Relaxed structures from a DFT study of the reaction P-O + H2 → P-H + H-O of one molecule with one P-O bond in borophosphosilicate glass with three B and two P to 14 Si (modelled as Si28B6P4O75)

They can include metastable forms, forms that only their symmetry keeps from distorting, and reference structures, such as a clean host or a free molecule. Many lattices were held, and may come from another functional. Learned potentials proposed many of the starting structures, and made any amorphous part.

A cell of the film after the reaction (6 B, 2 H, 75 O, 4 P and 28 Si atoms), relaxed in r2SCAN+rVV10:
115
Lattice="11.6022 -0.2262 0.2442 -0.2275 11.764 -0.137 0.246 -0.1383 11.7051" pbc="T T T"
H 2.682 5.386 0.138
Si 5.847 8.61 0.106
O 0.703 9.208 0.276
O 10.621 0.209 0.39
O 8.401 1.646 0.383
O 5.203 7.175 0.511
O 4.897 9.832 0.502
O 9.722 3.838 0.705
Si 10.336 5.33 0.739
O 8.026 10.91 0.8
O 7.226 8.698 0.96
Si 9.195 0.451 1.109
O 2.646 3.213 1.163
P 2.948 4.645 1.282
O 0.153 5.608 1.265
O 2.529 10.601 1.317
O 4.814 0.599 1.363
P 1.73 9.261 1.444
O 9.293 6.32 1.46
O 2.569 8.064 1.546
B 7.863 9.769 1.521
Si 4.157 10.824 1.524
O 4.459 4.899 1.613
O 6.992 5.682 1.71
Si 5.45 6.188 1.779
B 8.1 6.376 2.13
B 0.941 6.036 2.297
O 2.178 5.411 2.438
H 2.753 2.232 2.49
O 0.76 9.507 2.63
O 9.477 0.798 2.673
O 8.327 9.706 2.792
O 4.621 10.449 3.009
O 0.531 6.934 3.224
O 5.122 6.872 3.188
O 2.805 1.724 3.337
O 8.013 7.126 3.258
Si 0.159 8.428 3.714
Si 8.616 8.515 3.848
O 10.186 8.35 4.041
O 7.504 0.833 4.121
P 9.068 0.708 4.178
O 5.164 1.884 4.594
Si 3.579 2.234 4.635
Si 4.459 10.208 4.594
O 9.52 2.105 4.749
Si 4.912 7.123 4.762
O 9.378 11.351 4.799
O 3.503 3.839 4.883
O 4.837 8.709 5.005
O 2.926 10.441 4.995
O 0.824 8.859 5.086
Si 6.289 0.935 5.22
O 7.827 8.707 5.24
O 1.224 5.082 5.262
O 3.556 6.416 5.271
O 0.349 1.869 5.435
O 5.457 11.224 5.359
Si 2.789 5.051 5.652
O 6.18 6.632 5.659
O 2.924 1.465 5.915
B 11.552 5.029 5.917
Si 1.689 9.923 5.903
Si 10.561 2.396 5.978
O 10.671 4.01 5.998
O 11.131 6.308 6.231
Si 7.383 7.54 6.266
O 0.932 11.288 6.338
Si 1.421 1.12 6.399
O 8.662 6.52 6.502
O 6.89 1.571 6.581
P 10.028 6.992 7.114
O 10.208 8.429 7.223
O 2.201 9.028 7.154
O 2.839 4.834 7.26
O 9.991 1.962 7.41
O 6.985 8.181 7.685
O 1.199 1.807 7.851
Si 6.779 1.399 8.18
O 4.517 8.617 8.363
O 5.625 0.333 8.505
O 10.086 6.22 8.489
Si 3.082 9.315 8.462
O 3.138 10.925 8.548
Si 2.302 5.175 8.741
O 1.025 6.154 8.713
O 8.145 0.84 8.819
Si 5.897 7.937 8.837
Si 9.642 1.436 8.882
O 6.415 2.793 8.925
O 3.472 1.78 9.117
O 5.761 6.337 9.089
Si 1.92 2.225 9.232
Si 4.227 0.363 9.284
O 10.589 0.267 9.44
O 1.855 3.812 9.479
O 3.487 5.904 9.554
Si 11.245 6.422 9.624
B 4.812 5.573 9.691
O 2.336 8.77 9.789
O 9.734 2.663 9.954
O 0.538 10.688 10.007
O 11.356 7.962 10.073
O 6.386 8.572 10.234
O 1.133 1.489 10.434
O 5.139 4.479 10.431
Si 0.89 9.183 10.363
Si 6.201 3.27 10.466
Si 11.624 0.087 10.663
O 4.434 0.131 10.868
O 10.83 5.57 10.903
O 7.625 3.725 11.087
O 5.623 2.12 11.438
Si 8.996 2.922 11.381
B 5.038 0.949 11.789

A cell of the film with the gas or its products, at a minimum along the reaction's path (6 B, 2 H, 75 O, 4 P and 28 Si atoms), relaxed in r2SCAN+rVV10:
115
Lattice="11.586 -0.1033 0.2494 -0.1051 11.793 0.2544 0.2481 0.2535 11.7058" pbc="T T T"
O 8.364 1.145 0.422
Si 7.269 2.352 0.404
O -0.047 9.662 0.416
Si 1.829 6.968 0.71
O 2.123 8.591 0.779
O 0.251 6.707 0.872
O 1.871 11.062 0.871
O 5.872 1.744 0.992
O 9.546 7.968 1.017
Si 5.392 10.302 1.187
O 6.987 10.624 1.235
O 7.752 3.584 1.309
B 5.923 7.652 1.339
O 5.158 8.764 1.608
O 0.055 0.911 1.656
O 9.549 5.421 1.78
Si 10.367 6.781 1.763
Si 1.419 0.094 1.916
O 2.696 6.264 1.882
O 2.557 1.163 2.252
Si 8.918 4.045 2.328
O 4.734 11.319 2.266
Si 5.499 0.978 2.369
O 9.997 2.843 2.378
O 6.134 6.784 2.37
O 9.328 0.25 2.925
Si 10.491 1.393 2.875
O 6.808 0.838 3.272
B 3.157 1.751 3.315
O 4.513 1.866 3.294
O 10.631 7.319 3.304
O 1.06 10.829 3.358
Si 2.708 6.263 3.505
O 8.246 4.3 3.77
Si 5.68 7.064 3.919
O 1.383 7.152 3.928
Si 8.095 0.218 3.974
O 4.065 6.928 4.056
O 2.543 4.814 4.152
O 10.977 1.564 4.436
O 2.465 2.247 4.371
O 11.266 5.132 4.428
P 11.464 6.575 4.405
O 6.07 8.542 4.397
B 1.46 10.545 4.626
O 6.485 6.014 4.824
O 7.719 10.517 4.76
O 2.713 10.896 5.04
Si 7.519 4.81 5.107
O 8.493 1.192 5.211
Si 2.795 3.609 5.187
Si 6.5 9.693 5.425
O 0.553 9.922 5.432
Si 9.967 1.624 5.705
O 4.329 3.735 5.672
O 11.081 7.349 5.689
O 5.262 10.718 5.654
O 6.698 3.586 5.758
B 5.475 3.147 6.146
O 8.646 5.282 6.192
Si 0.257 8.608 6.3
Si 3.767 10.742 6.268
O 9.972 3.037 6.446
O 1.794 3.601 6.46
O 10.423 0.499 6.804
O 6.975 9.027 6.819
O 1.629 8.001 6.858
O 3.679 0.188 7.014
O 5.436 2.107 7.022
O 3.564 9.367 7.072
Si 9.419 4.318 7.247
B 2.742 8.405 7.547
O 0.84 1.385 7.689
O 10.793 8.824 7.699
Si 4.325 1.359 7.921
Si 1.675 2.783 7.851
O 10.733 5.031 7.936
P 10.98 0.759 8.25
O 3.129 2.352 8.378
O 8.37 3.921 8.396
Si 7.222 9.34 8.38
O 8.665 10.054 8.589
O 3.08 7.765 8.689
O 0.845 3.699 8.894
O 5.811 4.442 8.901
O 1.029 6.125 8.888
Si 10.211 9.716 8.882
O 6.023 10.296 8.892
O 3.543 5.212 9.014
O 11.088 11.092 9.012
O 10.179 1.605 9.122
O 5.049 0.805 9.243
O 7.24 7.982 9.242
P 11.541 4.883 9.282
B 4.876 5.344 9.319
Si 2.54 6.439 9.42
Si 7.323 4.265 9.549
O 5.233 6.448 10.063
Si 5.828 11.39 10.069
O 7.686 5.657 10.313
O 10.409 8.894 10.258
O 2.002 10.147 10.312
Si 6.745 6.967 10.386
O 10.748 4.92 10.498
O 7.323 11.83 10.52
H 1.397 1.285 10.551
O 7.227 3.072 10.608
H 0.75 1.638 10.661
O 2.535 6.625 11.011
O 5.093 10.785 11.385
P 1.71 10.068 11.734
O 6.719 7.705 11.814
Si 10.326 9.422 11.778
O 9.495 10.789 11.764
Si 8.178 11.691 11.889

A cell of the film with the gas or its products, at a minimum along the reaction's path (6 B, 2 H, 75 O, 4 P and 28 Si atoms), relaxed in r2SCAN+rVV10:
115
Lattice="11.586 -0.1033 0.2494 -0.1051 11.793 0.2544 0.2481 0.2535 11.7058" pbc="T T T"
O 8.384 1.127 0.441
Si 7.303 2.347 0.406
O -0.042 9.646 0.392
Si 1.869 6.984 0.754
O 2.138 8.615 0.816
O 1.843 11.094 0.833
O 5.881 1.749 0.943
O 0.294 6.705 0.913
O 9.571 7.942 1.07
Si 5.388 10.281 1.183
O 6.984 10.605 1.247
O 7.787 3.56 1.337
B 5.97 7.659 1.381
O 5.164 8.748 1.629
O 0.055 0.908 1.664
O 9.603 5.393 1.807
Si 10.408 6.761 1.807
Si 1.431 0.107 1.908
O 2.742 6.294 1.933
O 2.562 1.196 2.203
O 4.701 11.328 2.213
Si 5.482 0.982 2.314
Si 8.939 4.036 2.366
O 6.204 6.816 2.427
O 10.02 2.839 2.457
O 9.332 0.242 2.923
Si 10.507 1.374 2.921
O 6.784 0.798 3.207
O 4.518 1.893 3.24
B 3.163 1.79 3.263
O 10.671 7.3 3.346
O 1.125 10.835 3.35
Si 2.762 6.302 3.559
O 8.233 4.347 3.778
Si 8.087 0.292 3.961
Si 5.742 7.118 3.97
O 1.428 7.182 3.973
O 4.123 6.974 4.097
O 2.597 4.863 4.227
O 2.467 2.291 4.312
O 6.132 8.607 4.421
O 11.009 1.493 4.48
O 11.336 5.142 4.507
P 11.514 6.587 4.46
B 1.509 10.568 4.628
O 6.545 6.082 4.896
O 7.748 10.626 4.856
O 8.455 1.427 5.06
Si 7.553 4.844 5.142
O 2.757 10.931 5.05
Si 2.807 3.6 5.201
O 0.606 9.939 5.429
Si 6.549 9.747 5.474
Si 9.944 1.588 5.716
O 4.33 3.683 5.718
O 11.12 7.379 5.729
O 5.29 10.74 5.721
O 6.703 3.649 5.803
B 5.505 3.166 6.203
O 8.724 5.263 6.2
Si 0.298 8.649 6.326
Si 3.786 10.795 6.301
O 10.038 2.981 6.514
O 1.787 3.527 6.464
O 10.137 0.322 6.701
O 7.046 9.046 6.847
O 1.663 8.038 6.904
O 3.694 0.277 7.004
O 5.51 2.149 7.109
O 3.554 9.455 7.151
Si 9.494 4.297 7.255
H 9.65 0.47 7.536
B 2.764 8.458 7.601
O 10.84 8.873 7.727
O 0.819 1.402 7.887
Si 1.703 2.788 7.892
O 10.807 5.032 7.939
Si 4.36 1.4 7.96
O 3.169 2.398 8.421
O 8.445 3.944 8.422
Si 7.286 9.377 8.406
O 8.72 10.112 8.633
O 3.127 7.8 8.727
O 0.898 3.726 8.947
O 5.878 4.486 8.924
O 1.087 6.151 8.914
Si 10.257 9.724 8.933
O 6.066 10.327 8.877
O 3.607 5.251 9.051
P 11.392 0.752 9.22
O 11.22 11.018 9.169
O 5.042 0.795 9.281
O 10.078 1.404 9.258
P 11.592 4.919 9.299
B 4.942 5.386 9.347
O 7.305 8.036 9.293
Si 2.597 6.471 9.457
Si 7.392 4.299 9.566
O 5.298 6.489 10.093
Si 5.838 11.382 10.08
H 0.522 0.92 10.166
O 7.753 5.692 10.332
O 10.365 8.829 10.283
O 2.031 10.121 10.316
Si 6.812 7.001 10.421
O 10.783 4.961 10.504
O 7.323 11.834 10.548
O 7.299 3.098 10.614
O 2.582 6.65 11.051
O 5.105 10.727 11.371
P 1.718 10.063 11.735
Si 10.319 9.379 11.798
O 9.496 10.758 11.779
O 6.784 7.713 11.863
Si 8.184 11.674 11.911

A cell of the film after the reaction (6 B, 2 H, 75 O, 4 P and 28 Si atoms), relaxed in r2SCAN+rVV10:
115
Lattice="11.586 -0.1033 0.2494 -0.1051 11.793 0.2544 0.2481 0.2535 11.7058" pbc="T T T"
Si 7.248 2.378 0.42
O -0.027 9.674 0.385
O 8.342 1.171 0.451
Si 1.851 6.987 0.75
O 2.143 8.614 0.791
O 0.272 6.733 0.915
O 1.873 11.089 0.868
O 5.863 1.774 1.04
O 9.57 8.006 1.095
Si 5.41 10.296 1.225
O 7.758 3.631 1.284
O 7.003 10.627 1.268
B 5.971 7.649 1.379
O 0.068 0.922 1.635
O 5.193 8.754 1.643
O 9.567 5.461 1.836
Si 10.397 6.813 1.823
Si 1.438 0.123 1.918
O 2.711 6.298 1.939
O 2.573 1.196 2.252
O 10.019 2.868 2.305
Si 8.929 4.06 2.312
O 4.751 11.319 2.299
Si 5.512 0.981 2.408
O 6.204 6.795 2.418
O 9.354 0.285 2.938
Si 10.51 1.436 2.856
O 6.828 0.845 3.297
B 3.164 1.763 3.334
O 4.52 1.849 3.347
O 10.693 7.353 3.357
O 1.104 10.866 3.379
Si 2.749 6.276 3.566
O 8.26 4.255 3.762
Si 8.129 0.256 4.004
Si 5.756 7.06 3.971
O 1.445 7.195 4.011
O 4.139 6.887 4.103
O 2.543 4.829 4.213
O 11.016 1.66 4.393
O 2.455 2.256 4.38
O 6.105 8.552 4.448
P 11.515 6.643 4.488
O 11.305 5.205 4.568
B 1.527 10.595 4.639
O 7.765 10.544 4.783
O 6.604 6.034 4.871
O 2.794 10.882 5.035
Si 7.573 4.761 5.122
O 8.531 1.258 5.211
Si 2.778 3.601 5.228
Si 6.556 9.715 5.458
O 0.59 10.064 5.5
Si 10.06 1.516 5.717
O 6.677 3.577 5.735
O 4.306 3.71 5.731
O 11.12 7.48 5.734
O 5.322 10.747 5.697
B 5.475 3.143 6.177
O 8.741 5.119 6.199
Si 3.826 10.773 6.295
Si 0.286 8.727 6.364
H 11.115 11.434 6.386
O 10.519 0.188 6.515
O 1.765 3.552 6.496
O 10.071 2.841 6.624
O 1.656 8.117 6.912
O 7.024 9.051 6.856
O 3.688 0.242 7.005
O 5.476 2.126 7.081
O 3.622 9.422 7.139
Si 9.483 4.177 7.299
B 2.776 8.482 7.613
O 10.832 8.985 7.751
O 0.787 1.441 7.925
Si 1.693 2.806 7.925
Si 4.346 1.379 7.956
O 10.773 4.958 7.981
O 3.163 2.382 8.419
O 8.391 3.874 8.438
Si 7.247 9.37 8.42
O 8.659 10.133 8.637
O 3.09 7.825 8.75
O 5.829 4.484 8.886
O 1.042 6.177 8.901
O 6.018 10.291 8.928
O 0.935 3.755 9.005
O 3.565 5.269 9.016
Si 10.197 9.81 8.96
O 11.117 11.115 9.241
O 5.037 0.789 9.278
P 11.336 0.85 9.276
P 11.577 4.913 9.331
B 4.901 5.39 9.316
O 7.29 8.012 9.283
O 10.082 1.589 9.357
Si 2.555 6.48 9.452
Si 7.327 4.267 9.557
O 5.266 6.482 10.072
Si 5.825 11.382 10.107
H 0.509 0.971 10.2
O 7.711 5.659 10.313
O 10.322 8.888 10.295
O 2.05 10.175 10.317
Si 6.785 6.979 10.407
O 10.787 4.975 10.548
O 7.169 3.087 10.627
O 7.316 11.831 10.558
O 2.55 6.629 11.05
O 5.096 10.776 11.428
P 1.734 10.084 11.733
Si 10.318 9.435 11.811
O 9.518 10.828 11.815
O 6.758 7.691 11.85
Si 8.18 11.71 11.923

A cell of the film with the gas or its products, at a minimum along the reaction's path (6 B, 2 H, 75 O, 4 P and 28 Si atoms), relaxed in r2SCAN+rVV10:
115
Lattice="11.586 -0.1033 0.2494 -0.1051 11.793 0.2544 0.2481 0.2535 11.7058" pbc="T T T"
O 8.369 1.241 0.478
Si 7.273 2.441 0.467
Si 1.855 6.983 0.721
O 2.158 8.604 0.772
O 0.275 6.737 0.884
O 5.876 1.823 1.043
O 1.839 11.052 1.014
O 9.615 8.066 1.102
Si 5.443 10.373 1.238
B 5.975 7.71 1.343
O 7.034 10.704 1.312
O 7.75 3.674 1.375
O 5.212 8.822 1.614
O 0.035 0.931 1.682
O 9.563 5.498 1.832
Si 10.412 6.843 1.808
O 2.693 6.276 1.915
Si 1.369 0.097 2.031
O 4.769 11.378 2.321
O 2.516 1.143 2.39
Si 5.5 1.054 2.419
O 10.011 2.899 2.385
Si 8.942 4.114 2.375
O 6.163 6.822 2.363
Si 10.475 1.443 2.89
O 9.299 0.315 2.963
O 6.801 0.95 3.343
O 4.491 1.935 3.323
O 10.706 7.362 3.348
B 3.145 1.761 3.413
Si 2.728 6.25 3.539
O 0.945 10.861 3.487
O 8.302 4.335 3.837
Si 5.711 7.088 3.916
Si 8.076 0.282 4.026
O 1.431 7.16 4.003
O 4.107 6.881 4.071
O 2.529 4.803 4.192
O 10.981 1.611 4.442
O 11.291 5.15 4.445
O 6.035 8.594 4.359
O 2.491 2.241 4.501
P 11.507 6.59 4.451
O 6.567 6.091 4.837
B 1.366 10.589 4.754
O 7.66 10.579 4.787
Si 7.56 4.863 5.16
O 2.611 10.971 5.16
O 8.514 1.214 5.28
Si 2.802 3.635 5.268
Si 6.425 9.742 5.404
O 0.486 9.94 5.572
O 5.182 10.765 5.61
Si 10 1.648 5.733
O 4.337 3.826 5.735
O 11.103 7.337 5.744
O 6.705 3.658 5.802
B 5.481 3.212 6.183
O 8.683 5.31 6.261
Si 3.731 10.772 6.323
Si 0.23 8.591 6.401
O 10.015 3.058 6.475
O 1.809 3.604 6.552
O 10.507 0.52 6.802
O 6.829 9.051 6.807
O 1.618 8.011 6.947
O 5.433 2.137 7.013
O 3.728 0.174 7.13
O 3.567 9.364 7.079
Si 9.479 4.334 7.288
B 2.776 8.386 7.57
O 0.9 1.328 7.779
O 10.746 8.723 7.808
Si 1.704 2.75 7.926
Si 4.38 1.386 7.978
O 10.809 5.022 7.966
P 11.017 0.727 8.272
Si 7.16 9.391 8.346
O 3.168 2.354 8.448
O 8.608 10.125 8.411
O 8.467 3.919 8.461
O 3.187 7.704 8.668
O 5.922 4.5 8.893
O 1.16 6.026 8.858
Si 10.095 9.724 8.868
O 6.013 10.362 8.93
O 0.836 3.622 8.98
O 11.072 11.036 9
O 10.203 1.56 9.144
O 3.644 5.176 9.083
O 7.232 8.048 9.228
O 5.177 0.909 9.29
P 11.611 4.863 9.314
B 4.971 5.355 9.363
Si 2.632 6.404 9.443
Si 7.411 4.327 9.583
H 0.599 8.131 9.687
H 1.113 8.669 9.714
O 5.305 6.453 10.128
Si 5.902 11.456 10.118
O 7.785 5.741 10.303
O 10.054 8.989 10.302
Si 6.809 7.027 10.398
O 2.317 10.351 10.394
O 10.829 5 10.529
O 7.425 11.818 10.565
O 7.252 3.168 10.671
O 2.579 6.625 11.03
O 5.157 10.888 11.441
P 1.819 10.127 11.741
O 6.793 7.776 11.822
Si 10.314 9.505 11.805
O 0.285 9.907 11.876
O 9.6 10.929 11.954
Si 8.236 11.768 11.973

A cell of the film after the reaction (6 B, 2 H, 75 O, 4 P and 28 Si atoms), relaxed in r2SCAN+rVV10:
115
Lattice="11.586 -0.1033 0.2494 -0.1051 11.793 0.2544 0.2481 0.2535 11.7058" pbc="T T T"
O 8.696 1.351 0.235
Si 7.53 2.481 0.318
P 2.288 9.882 0.658
Si 1.849 6.802 0.827
O 6.248 1.801 1.036
O 0.267 6.711 1.009
O 2.364 8.354 0.976
O 7.944 3.783 1.149
O 9.759 8.258 1.095
Si 5.873 10.458 1.129
O 7.453 10.792 1.136
B 6.09 7.713 1.211
H 3.344 10.389 1.385
O 5.557 8.932 1.515
O 1.018 10.39 1.456
O 9.474 5.725 1.875
Si 10.423 7.006 1.863
O 11.367 0.746 2.032
O 2.614 5.967 1.986
O 2.373 0.609 2.215
O 6.072 6.772 2.204
O 5.15 11.39 2.248
Si 5.554 1.165 2.33
O 10.129 3.079 2.309
Si 8.999 4.243 2.279
Si 0.845 11.646 2.498
O 4.213 1.984 2.651
Si 10.286 1.588 2.89
O 8.904 0.717 2.959
B 2.951 1.59 2.962
O 10.711 7.505 3.419
Si 2.684 6.114 3.597
O 6.458 1.262 3.672
O 8.248 4.278 3.71
Si 5.671 7.059 3.767
O 0.483 11.007 3.925
O 2.293 2.164 4.001
O 4.093 6.767 4.016
O 1.428 7.115 4.008
Si 7.806 0.495 4.133
O 5.951 8.589 4.159
O 11.214 5.171 4.285
O 10.791 1.681 4.432
O 2.443 4.752 4.384
P 11.489 6.595 4.437
O 6.604 6.132 4.688
O 7.357 10.734 4.665
Si 2.746 3.322 5.044
Si 7.543 4.868 5.027
B 1.025 10.627 5.109
Si 6.192 9.757 5.224
O 4.326 3.31 5.343
O 4.844 10.627 5.448
O 8.414 1.16 5.482
O 2.282 11.015 5.464
O 6.64 3.711 5.673
Si 9.933 1.631 5.79
O 11.115 7.2 5.813
O 0.245 9.842 5.905
B 5.489 3.091 6.025
O 8.68 5.3 6.121
O 1.858 3.075 6.372
Si 3.568 10.782 6.424
O 9.997 3.041 6.515
Si 0.199 8.386 6.574
O 6.587 9.045 6.619
O 10.633 0.52 6.758
O 1.694 7.91 6.915
O 3.849 0.255 7.131
O 5.531 2.244 7.082
Si 9.406 4.349 7.219
O 3.432 9.473 7.356
B 2.668 8.428 7.738
Si 1.741 2.54 7.889
O 8.646 9.876 7.935
O 0.966 1.086 7.963
Si 4.492 1.443 8.019
O 10.704 5.042 7.954
O 10.821 8.342 8.102
Si 7.114 9.357 8.103
P 11.036 0.558 8.273
O 8.305 3.92 8.295
O 3.212 2.325 8.511
O 0.842 3.592 8.724
Si 9.962 9.521 8.785
O 6.19 10.497 8.768
O 5.771 4.479 8.896
O 2.886 7.849 8.944
O 10.974 10.825 8.873
O 3.528 5.281 8.99
O 0.983 6.014 8.985
O 7.063 8.037 9.019
O 10.208 1.38 9.142
O 5.364 0.973 9.284
P 11.526 4.74 9.267
B 4.856 5.396 9.318
Si 7.309 4.322 9.47
Si 2.469 6.402 9.525
Si 6.194 11.539 10.004
O 7.731 5.757 10.108
O 5.23 6.485 10.074
Si 6.76 7.04 10.245
O 9.468 9.054 10.25
O 7.751 11.843 10.376
O 10.737 4.629 10.48
O 7.285 3.159 10.562
H 1.033 9.876 10.629
O 0.304 9.238 10.836
O 2.509 10.512 10.943
O 2.507 6.439 11.123
O 5.519 10.955 11.355
Si 10.387 9.462 11.539
O 6.871 7.739 11.685
O 10.034 11.035 11.786
Si 8.635 11.854 11.758

A cell of the film after the reaction (6 B, 2 H, 75 O, 4 P and 28 Si atoms), relaxed in r2SCAN+rVV10:
115
Lattice="11.5217 0.0742 -0.0318 0.0749 11.6752 -0.374 -0.0308 -0.3733 11.58" pbc="T T T"
O 4.404 5.076 -0.121
H 4.358 5.994 0.248
O 3.885 10.384 0.227
O 6.416 11.119 0.232
O 2.148 3.515 0.26
Si 3.774 3.669 0.255
Si 8.531 8.14 0.266
Si 0.401 0.746 0.434
Si 7.269 0.758 0.363
O 9.266 9.563 0.42
O 1.687 6.601 0.541
O 4.075 7.483 0.71
O 11.251 11.305 0.823
O 8.723 0.48 1.004
O 9.313 5.101 1.125
O 6.596 2.006 1.162
Si 5.118 10.847 1.154
Si 9.702 10.928 1.154
O 0.557 2.077 1.325
B 1.276 3.24 1.273
P 2.741 7.446 1.324
H 2.144 8.687 1.511
O 4.236 3.137 1.72
O 8.301 7.491 1.735
Si 5.335 2.068 2.184
O 4.674 0.586 2.261
O 1.121 4.14 2.289
Si 8.709 6.021 2.31
O 5.51 9.78 2.314
O 9.541 10.752 2.749
O 2.718 6.834 2.764
O 7.355 5.358 2.906
O 5.082 5.756 3.385
O 9.909 6.207 3.364
B 6.404 6.016 3.639
O 5.802 2.538 3.67
B 5.35 9.876 3.672
Si 1.413 3.971 3.865
Si 3.592 6.021 3.89
O 4.169 10.392 4.143
Si 10.342 11.03 4.119
O 11.433 0.427 4.184
O 1.577 2.404 4.199
O 2.837 4.651 4.216
O 6.772 6.954 4.543
O 6.329 9.498 4.538
O 0.244 4.703 4.701
O 10.996 9.652 4.681
Si 10.479 5.752 4.795
O 6.943 0.949 5.15
Si 0.994 1.184 5.068
P 5.797 2.035 5.147
O 3.495 6.972 5.221
O 8.716 8.57 5.209
O 4.48 1.213 5.268
Si 7.134 8.318 5.287
Si 3.786 11.495 5.254
O 2.15 0.165 5.528
O 9.287 4.966 5.534
O 9.274 -0.073 5.631
O 10.916 7.113 5.568
Si 10.261 8.588 5.663
O 5.963 3.072 6.148
Si 8.212 0.991 6.209
O 8.829 2.469 6.21
O 0.263 1.823 6.353
O 5.284 5.747 6.59
P 4.12 6.623 6.625
O 4.154 10.956 6.719
Si 9.141 3.946 6.782
O 6.803 8.289 6.876
O 4.435 8.039 7.207
O 10.427 9.091 7.186
O 1.713 3.762 7.427
Si 0.364 2.912 7.525
O 10.612 3.955 7.497
O 2.928 6.064 7.469
O 7.656 0.468 7.612
B 5.762 8.078 7.718
O 8.042 4.558 7.76
Si 4.694 11.382 8.181
Si 2.717 4.668 8.308
Si 10.321 10.059 8.448
O 10.961 -0.164 8.477
O 4.868 1.301 8.466
O 6.109 10.648 8.498
O 4.047 3.838 8.555
Si 7.556 11.392 8.648
O 9.446 1.804 8.949
O 0.436 2.011 8.915
O 8.784 10.334 8.873
O 5.885 7.907 9.04
P 10.729 1.19 9.253
Si 4.956 2.705 9.263
Si 7.5 4.479 9.271
O 3.619 10.899 9.284
O 6.449 3.274 9.425
O 11.207 9.46 9.649
O 2.036 5.09 9.7
O 6.847 5.882 9.728
B 6.644 7.208 9.926
O 0.526 7.215 9.965
B 0.735 8.558 9.972
O 8.803 4.257 10.213
O 1.972 9.045 10.296
O 7.351 0.634 10.356
Si 2.851 10.381 10.596
O 10.909 0.839 10.742
O 4.32 2.292 10.704
Si 1.004 5.84 10.659
O 11.283 4.927 10.921
O 9.457 6.744 11.022
O 7.127 7.895 11.009
Si 9.696 5.142 11.195
O 1.796 -0.111 11.472
